Relaxed point defects in C4Ti3W (P63mc)

Each is one defect in a periodic cell, named by the atoms that it adds and removes. Nearby atoms may have rearranged, and its site needn't be the most stable one. Unless it was free, the lattice is the bulk crystal's, which may come from another functional.

Cu in place of one Ti atom (C120CuTi89W30), relaxed in r2SCAN:
240
Lattice="-9.1216 -5.2664 0 9.1216 -5.2664 0 0 0 25.2671" pbc="T T T"
C -1.529 -7.901 0.005
C 1.529 -7.901 0.005
C -6.078 -5.258 0.005
C -3.041 -5.266 -0.001
C 0 -5.267 0.007
C 3.041 -5.266 -0.001
C 6.078 -5.258 0.005
C -4.561 -2.633 0.007
C -1.514 -2.64 0.005
C 1.514 -2.64 0.005
C 4.561 -2.633 0.007
C 0 0 0.01
W -6.078 -3.509 1.236
W 0 -3.514 1.236
W 6.078 -3.509 1.236
Ti 0 -8.781 1.27
Ti -1.522 -6.152 1.259
Ti 1.522 -6.152 1.259
Ti -4.567 -6.138 1.259
Ti 4.567 -6.138 1.259
Ti -3.033 -3.508 1.259
Ti 3.033 -3.508 1.259
Ti -1.517 -0.876 1.27
Ti 1.517 -0.876 1.27
C -3.049 -7.023 2.515
C 0 -7.035 2.527
C 3.049 -7.023 2.515
C -7.538 -4.352 2.476
C -4.558 -4.38 2.515
C -1.515 -4.395 2.515
C 1.515 -4.395 2.515
C 4.558 -4.38 2.515
C 7.538 -4.352 2.476
C 0 -1.828 2.476
C -3.029 -1.749 2.527
C 3.029 -1.749 2.527
Cu 0 0 3.397
Ti -3.041 -5.266 3.747
Ti 3.041 -5.266 3.747
Ti -1.499 -7.93 3.802
Ti 1.499 -7.93 3.802
Ti -6.118 -5.27 3.802
Ti 0 -5.27 3.79
Ti 6.118 -5.27 3.802
Ti -4.558 -2.631 3.79
Ti -1.504 -2.599 3.802
Ti 1.504 -2.599 3.802
Ti 4.558 -2.631 3.79
C -4.56 -6.144 5.039
C -1.521 -6.144 5.039
C 1.521 -6.144 5.039
C 4.56 -6.144 5.039
C -6.088 -3.515 5.035
C -3.041 -3.512 5.039
C 0 -3.502 5.035
C 3.041 -3.512 5.039
C 6.088 -3.515 5.035
C 0 -8.77 5.061
C -1.526 -0.881 5.061
C 1.526 -0.881 5.061
W -3.038 -7.022 6.322
W 0 -7.002 6.337
W 3.038 -7.022 6.322
W -7.604 -4.39 6.309
W -4.562 -4.391 6.322
W -1.521 -4.387 6.322
W 1.521 -4.387 6.322
W 4.562 -4.391 6.322
W 7.604 -4.39 6.309
W -3.058 -1.765 6.337
W 0 -1.752 6.309
W 3.058 -1.765 6.337
C 0 -8.771 7.597
C -4.556 -6.145 7.606
C -1.521 -6.139 7.606
C 1.521 -6.139 7.606
C 4.556 -6.145 7.606
C -6.086 -3.513 7.603
C -3.044 -3.514 7.606
C 0 -3.506 7.603
C 3.044 -3.514 7.606
C 6.086 -3.513 7.603
C -1.526 -0.881 7.597
C 1.526 -0.881 7.597
Ti -1.523 -7.902 8.862
Ti 1.523 -7.902 8.862
Ti -6.082 -5.263 8.862
Ti -3.041 -5.266 8.868
Ti 0 -5.261 8.866
Ti 3.041 -5.266 8.868
Ti 6.082 -5.263 8.862
Ti -4.565 -2.636 8.866
Ti -1.517 -2.634 8.862
Ti 1.517 -2.634 8.862
Ti 4.565 -2.636 8.866
Ti 0 0 8.862
C -3.04 -7.021 10.117
C 0 -7.022 10.123
C 3.04 -7.021 10.117
C -7.604 -4.39 10.113
C -4.56 -4.389 10.117
C -1.521 -4.389 10.117
C 1.521 -4.389 10.117
C 4.56 -4.389 10.117
C 7.604 -4.39 10.113
C -3.041 -1.755 10.123
C 0 -1.752 10.113
C 3.041 -1.755 10.123
Ti 0 -8.78 11.367
Ti -4.558 -6.142 11.368
Ti -1.523 -6.143 11.368
Ti 1.523 -6.143 11.368
Ti 4.558 -6.142 11.368
Ti -6.081 -3.511 11.404
Ti -3.04 -3.514 11.368
Ti 0 -3.511 11.404
Ti 3.04 -3.514 11.368
Ti 6.081 -3.511 11.404
Ti -1.518 -0.876 11.367
Ti 1.518 -0.876 11.367
C -1.514 -7.896 12.64
C 1.514 -7.896 12.64
C -6.081 -5.273 12.64
C -3.041 -5.266 12.638
C 0 -5.273 12.64
C 3.041 -5.266 12.638
C 6.081 -5.273 12.64
C -4.555 -2.63 12.64
C -1.526 -2.629 12.64
C 1.526 -2.629 12.64
C 4.555 -2.63 12.64
C 0 0 12.637
Ti -3.04 -7.021 13.885
W 0 -7.021 13.866
Ti 3.04 -7.021 13.885
Ti -7.602 -4.389 13.885
Ti -4.56 -4.389 13.885
Ti -1.521 -4.389 13.885
Ti 1.521 -4.389 13.885
Ti 4.56 -4.389 13.885
Ti 7.602 -4.389 13.885
W -3.041 -1.756 13.866
Ti 0 -1.755 13.885
W 3.041 -1.756 13.866
C 0 -8.771 15.149
C -4.567 -6.148 15.149
C -1.514 -6.147 15.149
C 1.514 -6.147 15.149
C 4.567 -6.148 15.149
C -3.041 -3.504 15.149
C 3.041 -3.504 15.149
C -1.526 -0.881 15.149
C 1.526 -0.881 15.149
C -6.081 -3.511 15.157
C 0 -3.511 15.157
C 6.081 -3.511 15.157
Ti -1.523 -7.901 16.416
Ti 1.523 -7.901 16.416
Ti -6.081 -5.263 16.416
Ti -3.041 -5.266 16.373
Ti 0 -5.264 16.415
Ti 3.041 -5.266 16.373
Ti 6.081 -5.263 16.416
Ti -4.563 -2.635 16.415
Ti -1.518 -2.634 16.416
Ti 1.518 -2.634 16.416
Ti 4.563 -2.635 16.415
Ti 0 0 16.373
C -3.041 -7.02 17.667
C 0 -7.022 17.666
C 3.041 -7.02 17.667
C -7.603 -4.389 17.667
C -4.559 -4.389 17.667
C -1.522 -4.39 17.667
C 1.522 -4.39 17.667
C 4.559 -4.389 17.667
C 7.603 -4.389 17.667
C -3.04 -1.755 17.666
C 0 -1.754 17.667
C 3.04 -1.755 17.666
W 0 -8.778 18.95
W -4.56 -6.144 18.95
W -1.521 -6.144 18.95
W 1.521 -6.144 18.95
W 4.56 -6.144 18.95
W -3.04 -3.511 18.95
W 3.04 -3.511 18.95
W -1.52 -0.877 18.95
W 1.52 -0.877 18.95
W -6.081 -3.511 18.955
W 0 -3.511 18.955
W 6.081 -3.511 18.955
C -3.04 -7.023 20.232
C 0 -7.023 20.234
C 3.04 -7.023 20.232
C -7.601 -4.389 20.233
C -4.562 -4.388 20.232
C -1.519 -4.388 20.232
C 1.519 -4.388 20.232
C 4.562 -4.388 20.232
C 7.601 -4.389 20.233
C -3.04 -1.755 20.234
C 0 -1.755 20.233
C 3.04 -1.755 20.234
Ti -1.518 -7.9 21.499
Ti 1.518 -7.9 21.499
Ti -6.083 -5.268 21.499
Ti -3.041 -5.266 21.498
Ti 0 -5.27 21.497
Ti 3.041 -5.266 21.498
Ti 6.083 -5.268 21.499
Ti -4.557 -2.631 21.497
Ti -1.521 -2.631 21.499
Ti 1.521 -2.631 21.499
Ti 4.557 -2.631 21.497
Ti 0 0 21.51
C 0 -8.779 22.749
C -4.56 -6.143 22.747
C -1.522 -6.144 22.747
C 1.522 -6.144 22.747
C 4.56 -6.143 22.747
C -3.04 -3.512 22.747
C 3.04 -3.512 22.747
C -1.519 -0.877 22.749
C 1.519 -0.877 22.749
C -6.079 -3.51 22.752
C 0 -3.513 22.752
C 6.079 -3.51 22.752
Ti -3.045 -7.014 24.001
Ti 0 -7.031 24.032
Ti 3.045 -7.014 24.001
Ti -7.602 -4.389 24.011
Ti -4.552 -4.388 24.001
Ti -1.524 -4.396 24.001
Ti 1.524 -4.396 24.001
Ti 4.552 -4.388 24.001
Ti 7.602 -4.389 24.011
Ti -3.033 -1.751 24.032
Ti 0 -1.754 24.011
Ti 3.033 -1.751 24.032

Cu in place of one W atom (C120CuTi90W29, net moment 1.1 μB), relaxed in r2SCAN:
240
Lattice="-9.1216 -5.2664 0 9.1216 -5.2664 0 0 0 25.2671" pbc="T T T"
C -1.533 -7.901 0.008
C -9.109 -5.259 0.007
C -3.051 -5.259 0.007
C -0.004 -5.253 0.007
C 3.042 -5.279 0.007
C 6.088 -5.253 0.007
C -1.505 -2.634 0.007
C 1.513 -2.644 0.008
C 4.57 -2.644 0.007
W -3.039 -8.777 1.235
Cu -6.08 -3.51 1.224
W 0.001 -3.51 1.235
Ti 0.038 -8.775 1.255
Ti 1.539 -6.175 1.255
Ti 4.545 -6.175 1.255
Ti -7.581 -6.113 1.255
Ti -4.579 -6.113 1.255
Ti -1.519 -6.143 1.255
Ti -3.076 -3.509 1.255
Ti 3.042 -3.511 1.255
Ti -1.519 -0.877 1.255
C -6.08 -7.01 2.517
C -3.031 -7.032 2.516
C 0.011 -7.027 2.517
C 3.042 -6.987 2.542
C -7.629 -4.405 2.542
C -4.53 -4.405 2.542
C -1.505 -4.39 2.516
C 1.516 -4.375 2.516
C 4.568 -4.375 2.516
C 7.589 -4.39 2.516
C -3.049 -1.761 2.517
C -0.007 -1.766 2.516
Ti -4.559 -7.887 3.783
Ti -1.509 -7.906 3.782
Ti 1.533 -7.905 3.758
Ti -6.08 -5.253 3.758
Ti -3.027 -5.273 3.761
Ti 0.012 -5.271 3.783
Ti 3.042 -5.251 3.761
Ti 6.071 -5.271 3.782
Ti -4.571 -2.639 3.758
Ti -1.529 -2.639 3.782
Ti 1.521 -2.621 3.782
Ti -0.012 -0.007 3.761
C -3.039 -8.777 5.031
C -0.001 -8.779 5.035
C -4.557 -6.144 5.035
C -1.516 -6.145 5.034
C 1.522 -6.141 5.035
C 4.561 -6.141 5.035
C -6.08 -3.51 5.026
C -3.038 -3.513 5.035
C 0.001 -3.51 5.031
C 3.042 -3.507 5.034
C -1.522 -0.879 5.034
C 1.518 -0.878 5.035
W -6.08 -7.02 6.315
W -3.039 -7.023 6.319
W 0.002 -7.022 6.315
W 3.042 -7.019 6.308
W -7.602 -4.389 6.308
W -4.558 -4.389 6.308
W -1.517 -4.388 6.319
W 1.52 -4.386 6.319
W 4.563 -4.386 6.319
W 7.6 -4.388 6.319
W -3.041 -1.756 6.315
W 0 -1.757 6.319
C -3.04 -8.777 7.602
C 0.001 -8.777 7.597
C -7.6 -6.143 7.597
C -4.56 -6.143 7.597
C -1.517 -6.145 7.599
C 1.521 -6.144 7.597
C 4.562 -6.144 7.597
C -6.08 -3.51 7.594
C -3.04 -3.51 7.597
C 0.001 -3.51 7.602
C 3.041 -3.508 7.599
C -1.522 -0.878 7.599
Ti -4.557 -7.9 8.864
Ti -1.522 -7.901 8.864
Ti 1.524 -7.901 8.861
Ti -6.08 -5.262 8.861
Ti -3.039 -5.266 8.871
Ti 0.001 -5.263 8.864
Ti 3.041 -5.265 8.871
Ti 6.082 -5.263 8.864
Ti -4.563 -2.634 8.861
Ti -1.517 -2.634 8.864
Ti 1.518 -2.634 8.864
Ti 0.001 0 8.871
C -6.08 -7.021 10.118
C -3.039 -7.019 10.113
C 0.001 -7.022 10.118
C 3.041 -7.019 10.112
C -7.602 -4.389 10.112
C -4.558 -4.389 10.112
C -1.521 -4.389 10.113
C 1.523 -4.389 10.113
C 4.56 -4.389 10.113
C 7.604 -4.389 10.113
C -3.04 -1.755 10.118
C 0.001 -1.753 10.113
Ti 0.001 -8.78 11.369
Ti -7.603 -6.142 11.369
Ti -4.557 -6.142 11.369
Ti -1.522 -6.142 11.37
Ti 1.524 -6.142 11.369
Ti 4.559 -6.142 11.369
Ti -6.08 -3.51 11.403
Ti -3.04 -3.514 11.369
Ti 0.001 -3.51 11.405
Ti 3.041 -3.514 11.37
Ti 6.082 -3.51 11.405
Ti -1.517 -0.876 11.37
C -4.566 -7.895 12.639
C -1.513 -7.896 12.639
C 1.515 -7.896 12.639
C -9.121 -5.266 12.636
C -6.08 -5.273 12.639
C -3.04 -5.266 12.636
C 0.001 -5.273 12.639
C 3.041 -5.266 12.636
C 6.082 -5.273 12.639
C -4.554 -2.629 12.639
C -1.526 -2.629 12.639
C 1.527 -2.629 12.639
Ti -1.519 -9.654 13.885
Ti -3.04 -7.021 13.885
W 0.001 -7.021 13.865
Ti 3.041 -7.021 13.885
Ti -7.6 -4.388 13.885
Ti -4.56 -4.388 13.885
Ti -1.52 -4.388 13.885
Ti 1.521 -4.389 13.885
Ti 4.562 -4.389 13.885
W -3.039 -1.755 13.865
Ti 0.001 -1.755 13.885
W 3.041 -1.755 13.865
C 0.001 -8.77 15.149
C -7.594 -6.147 15.149
C -4.566 -6.147 15.149
C -1.513 -6.147 15.149
C 1.515 -6.147 15.149
C 4.568 -6.147 15.149
C -3.04 -3.504 15.149
C 3.041 -3.504 15.149
C -1.525 -0.881 15.149
C -3.04 -8.777 15.157
C -6.08 -3.51 15.158
C 0.001 -3.51 15.157
Ti -4.557 -7.9 16.416
Ti -1.522 -7.9 16.416
Ti 1.524 -7.901 16.417
Ti -9.12 -5.266 16.373
Ti -6.08 -5.263 16.417
Ti -3.04 -5.266 16.373
Ti 0.001 -5.263 16.416
Ti 3.042 -5.266 16.373
Ti 6.082 -5.263 16.416
Ti -4.563 -2.634 16.417
Ti -1.517 -2.634 16.416
Ti 1.519 -2.634 16.416
C -1.517 -9.656 17.668
C -3.04 -7.019 17.668
C 0.001 -7.021 17.667
C 3.042 -7.019 17.669
C -7.602 -4.389 17.669
C -4.558 -4.389 17.669
C -1.521 -4.389 17.668
C 1.523 -4.389 17.668
C 4.56 -4.389 17.668
C -3.039 -1.755 17.667
C 0.001 -1.752 17.668
C 3.042 -1.755 17.667
W -3.039 -8.777 18.956
W 0.001 -8.777 18.951
W -7.601 -6.143 18.951
W -4.559 -6.143 18.951
W -1.52 -6.143 18.95
W 1.522 -6.143 18.951
W 4.561 -6.143 18.951
W -6.08 -3.51 18.961
W -3.04 -3.511 18.951
W 0.001 -3.51 18.956
W 3.042 -3.511 18.95
W -1.519 -0.877 18.95
C -1.519 -9.654 20.233
C -3.04 -7.021 20.233
C 0.001 -7.021 20.233
C 3.042 -7.023 20.236
C -7.599 -4.387 20.236
C -4.561 -4.387 20.236
C -1.519 -4.388 20.233
C 1.521 -4.388 20.233
C 4.562 -4.388 20.233
C -3.039 -1.755 20.233
C 0.002 -1.755 20.233
C 3.042 -1.755 20.233
Ti -1.521 -7.898 21.494
Ti 1.518 -7.897 21.511
Ti -9.113 -5.261 21.501
Ti -6.08 -5.269 21.511
Ti -3.047 -5.261 21.501
Ti -0.001 -5.264 21.494
Ti 3.042 -5.275 21.501
Ti 6.084 -5.264 21.494
Ti -4.556 -2.631 21.511
Ti -1.517 -2.632 21.494
Ti 1.521 -2.635 21.494
Ti 4.562 -2.635 21.494
C -0.001 -8.775 22.748
C -4.56 -6.146 22.748
C 1.519 -6.143 22.748
C 4.565 -6.143 22.748
C -3.037 -3.508 22.748
C 1.522 -0.88 22.748
C -3.039 -8.777 22.751
C -1.523 -6.141 22.752
C -6.08 -3.51 22.765
C 0.001 -3.51 22.751
C 3.042 -3.514 22.752
C -1.516 -0.875 22.752
Ti -1.508 -9.649 24.005
Ti -3.049 -7.014 24.005
Ti -0.01 -7.014 24.02
Ti 3.042 -7.032 24.032
Ti -7.59 -4.382 24.032
Ti -4.569 -4.382 24.032
Ti -1.53 -4.383 24.005
Ti 1.522 -4.4 24.005
Ti 4.561 -4.4 24.005
Ti 3.042 -1.768 24.02
Ti -3.028 -1.748 24.02
Ti 0.011 -1.748 24.005
C 1.491 -7.881 25.253
C -6.08 -5.301 25.253
C -4.53 -2.615 25.254

Cu in place of one C atom (C119CuTi90W30), relaxed in r2SCAN:
240
Lattice="-9.1216 -5.2664 0 9.1216 -5.2664 0 0 0 25.2671" pbc="T T T"
W 2.91 -8.701 1.141
Ti -4.556 -6.29 1.148
Ti -2.91 -3.44 1.148
Ti -0.016 -8.776 1.25
Ti 1.513 -6.129 1.25
Ti 7.617 -6.125 1.244
W 0.025 -3.518 1.237
Ti 3.033 -3.532 1.244
W 6.101 -3.527 1.237
Ti 4.565 -6.162 1.255
Ti -7.582 -6.136 1.255
Ti -1.531 -6.136 1.258
C -3.035 -7.029 2.52
C 0.003 -7.022 2.522
C 3.042 -7.032 2.512
C -7.591 -4.382 2.512
Cu -4.513 -4.415 2.545
C -1.51 -4.387 2.52
C 1.521 -4.386 2.521
C 4.572 -4.384 2.514
C 7.601 -4.389 2.521
C -3.036 -1.753 2.521
C 0.003 -1.766 2.514
C 3.042 -1.759 2.521
Ti 9.096 -5.269 3.731
Ti 3.031 -5.24 3.732
Ti -4.56 -7.878 3.775
Ti -1.496 -7.929 3.769
Ti 1.537 -7.907 3.774
Ti 0.039 -5.27 3.769
Ti 6.098 -5.244 3.774
Ti 1.51 -2.656 3.774
Ti -1.537 -2.643 3.775
Ti 4.567 -7.749 3.903
Ti -2.877 -5.359 3.891
Ti -6.207 -5.344 3.903
C 0.003 -8.777 5.045
C 3.039 -8.775 5.041
C -4.556 -6.147 5.042
C 1.523 -6.145 5.045
C -3.035 -3.511 5.042
C 0.004 -3.51 5.042
C 3.044 -3.516 5.042
C 6.083 -3.513 5.042
C -1.513 -0.876 5.042
C -1.486 -6.163 5.074
C 4.562 -6.117 5.062
C 1.499 -0.89 5.062
W 1.517 -9.65 6.338
W -3.041 -7.027 6.34
W 0.014 -7.029 6.333
W 3.035 -7.02 6.338
W -4.559 -4.388 6.319
W -1.515 -4.383 6.34
W 1.523 -4.387 6.33
W 4.56 -4.379 6.329
W 7.603 -4.39 6.33
W -3.035 -1.753 6.337
W -0.007 -1.758 6.328
W 3.042 -1.76 6.337
C -0.002 -8.777 7.615
C 3.039 -8.775 7.613
C -4.561 -6.146 7.612
C -1.517 -6.145 7.615
C 1.52 -6.141 7.615
C 4.562 -6.143 7.613
C 7.603 -6.142 7.613
C -3.039 -3.508 7.612
C 0.005 -3.509 7.614
C 3.04 -3.512 7.613
C 6.083 -3.515 7.614
C 1.521 -0.878 7.613
Ti -4.557 -7.9 8.879
Ti -1.521 -7.9 8.878
Ti 1.525 -7.901 8.881
Ti -6.081 -5.263 8.878
Ti -3.04 -5.266 8.887
Ti 0 -5.264 8.878
Ti 3.042 -5.266 8.886
Ti 6.081 -5.262 8.878
Ti -4.563 -2.634 8.878
Ti -1.517 -2.635 8.879
Ti 1.517 -2.634 8.878
Ti 0.001 -0.001 8.886
C -6.08 -7.021 10.127
C -3.04 -7.019 10.122
C 0.001 -7.021 10.129
C 3.041 -7.019 10.122
C -7.602 -4.389 10.122
C -4.558 -4.389 10.122
C -1.522 -4.389 10.122
C 1.523 -4.389 10.123
C 4.559 -4.389 10.123
C 7.604 -4.389 10.123
C -3.04 -1.755 10.127
C 0 -1.753 10.123
Ti 0 -8.78 11.378
Ti -4.558 -6.141 11.379
Ti -1.523 -6.142 11.379
Ti 1.523 -6.141 11.378
Ti 4.558 -6.142 11.379
Ti -6.081 -3.51 11.413
Ti -3.041 -3.513 11.379
Ti 0 -3.51 11.412
Ti 3.04 -3.514 11.378
Ti 6.081 -3.51 11.412
Ti -1.517 -0.875 11.378
Ti 1.517 -0.875 11.379
C -1.514 -7.895 12.644
C 1.514 -7.895 12.644
C -6.081 -5.272 12.644
C -3.041 -5.266 12.641
C 0 -5.272 12.644
C 3.041 -5.266 12.641
C 6.081 -5.272 12.644
C -4.555 -2.629 12.644
C -1.526 -2.629 12.644
C 1.526 -2.629 12.644
C 4.555 -2.629 12.644
C 0 0.001 12.641
Ti -3.041 -7.021 13.888
W 0 -7.021 13.867
Ti 3.04 -7.021 13.888
Ti -7.602 -4.388 13.888
Ti -4.561 -4.388 13.888
Ti -1.52 -4.388 13.888
Ti 1.52 -4.388 13.887
Ti 4.561 -4.388 13.887
Ti 7.601 -4.388 13.887
W -3.041 -1.754 13.867
Ti 0 -1.755 13.887
W 3.04 -1.755 13.867
C 0 -8.769 15.149
C -4.567 -6.146 15.149
C -1.515 -6.147 15.149
C 1.514 -6.147 15.149
C 4.566 -6.146 15.149
C 7.595 -6.146 15.148
C -3.041 -3.503 15.149
C 3.04 -3.503 15.148
C 1.526 -0.88 15.149
C 3.04 -8.776 15.156
C 0 -3.51 15.156
C 6.081 -3.51 15.156
Ti -1.523 -7.9 16.414
Ti 1.522 -7.9 16.414
Ti 4.558 -7.9 16.414
Ti -6.082 -5.263 16.414
Ti -3.041 -5.265 16.373
Ti 0 -5.263 16.414
Ti 3.04 -5.265 16.373
Ti 6.081 -5.262 16.413
Ti 9.121 -5.265 16.373
Ti -1.518 -2.633 16.413
Ti 1.517 -2.633 16.413
Ti 4.563 -2.633 16.413
C 1.518 -9.655 17.662
C -6.082 -7.02 17.66
C -3.041 -7.018 17.661
C -0.001 -7.02 17.661
C 3.04 -7.019 17.662
C 6.08 -7.021 17.66
C -4.56 -4.388 17.662
C -1.523 -4.388 17.661
C 1.521 -4.388 17.661
C 4.558 -4.388 17.661
C 7.602 -4.388 17.661
C -0.001 -1.752 17.661
W -3.042 -8.775 18.943
W -0.001 -8.776 18.942
W 3.04 -8.776 18.946
W -7.602 -6.142 18.942
W -4.561 -6.143 18.941
W -1.522 -6.142 18.942
W 1.52 -6.142 18.942
W 4.56 -6.143 18.942
W 7.6 -6.143 18.94
W -3.041 -3.51 18.941
W -0.001 -3.509 18.944
W 3.04 -3.509 18.94
C 1.52 -9.652 20.223
C -3.042 -7.022 20.222
C -0.001 -7.02 20.226
C 3.039 -7.021 20.223
C 6.081 -7.02 20.224
C -4.562 -4.387 20.224
C -1.519 -4.385 20.222
C 1.519 -4.385 20.222
C 4.561 -4.386 20.224
C 7.599 -4.387 20.222
C -0.001 -1.755 20.224
C 3.04 -1.754 20.224
Ti -4.565 -7.896 21.488
Ti -1.516 -7.897 21.49
Ti 1.517 -7.896 21.487
Ti 4.561 -7.897 21.491
Ti -6.081 -5.266 21.491
Ti -3.042 -5.264 21.497
Ti 0.001 -5.269 21.49
Ti 3.04 -5.263 21.499
Ti 6.079 -5.267 21.49
Ti 9.12 -5.265 21.499
Ti -1.524 -2.63 21.488
Ti 1.521 -2.629 21.49
C -3.04 -8.777 22.741
C -0.004 -8.778 22.733
C 3.04 -8.776 22.735
C -7.601 -6.143 22.733
C -4.559 -6.142 22.731
C -1.526 -6.139 22.733
C 1.52 -6.138 22.733
C 4.561 -6.142 22.733
C 7.603 -6.14 22.734
C -3.041 -3.511 22.731
C 0.001 -3.51 22.741
C 3.039 -3.512 22.734
Ti 1.509 -9.66 23.981
Ti -3.03 -7.025 23.979
Ti -0.005 -7.017 24.031
Ti 3.041 -7.007 23.981
Ti 6.078 -7.008 24.011
Ti -4.559 -4.388 24.01
Ti -1.511 -4.394 23.979
Ti 1.525 -4.389 23.995
Ti 4.558 -4.398 23.998
Ti 7.606 -4.39 23.995
Ti 3.028 -1.758 24.011
Ti 0.008 -1.746 23.998
C 1.499 -7.886 25.238
C 4.567 -2.655 25.246
C -1.497 -2.625 25.246
C -1.528 -7.901 25.262
C 4.554 -7.9 25.264
C -6.083 -5.258 25.264
C -3.038 -5.266 25.259
C -0.001 -5.257 25.262
C 3.044 -5.26 25.257
C 6.083 -5.259 25.262
C 1.516 -2.636 25.262
C -0.002 -0.004 25.257
